Relaxed surfaces of Sn5Rh15Pt8 (R-3m)

Miller indices refer to the conventional cell with roughly a = 5.5 Å, c = 47.8 Å. A slab's termination, or an adsorbate's site, needn't be the most stable one. Unless it was free, the lattice is the bulk crystal's, which may come from another functional.

A (0001) slab (8 Pt, 15 Rh and 5 Sn atoms), relaxed in r2SCAN:
28
Lattice="5.5436 0 0 -2.7718 4.8009 0 0 0 27.9068" pbc="T T F"
Sn 0 0 7.129
Pt 2.772 0.001 7.243
Pt 1.387 2.4 7.243
Pt 4.157 2.4 7.243
Rh 1.39 0.803 9.537
Rh 4.154 0.803 9.537
Sn 0 3.201 9.512
Rh 2.772 3.196 9.537
Rh 0 1.595 11.718
Rh -1.39 4.003 11.718
Rh 1.39 4.003 11.718
Pt 2.772 1.6 11.785
Sn 0 0 13.953
Rh 2.772 0 13.953
Rh -1.386 2.4 13.953
Rh 1.386 2.4 13.953
Pt 0 3.201 16.121
Rh 1.381 0.798 16.189
Rh 4.162 0.798 16.189
Rh 2.772 3.206 16.189
Rh 0 1.605 18.37
Sn 2.772 1.6 18.395
Rh -1.382 3.998 18.37
Rh 1.382 3.998 18.37
Pt -1.385 2.401 20.663
Pt 1.385 2.401 20.663
Pt 0 4.8 20.663
Sn 0 0 20.778
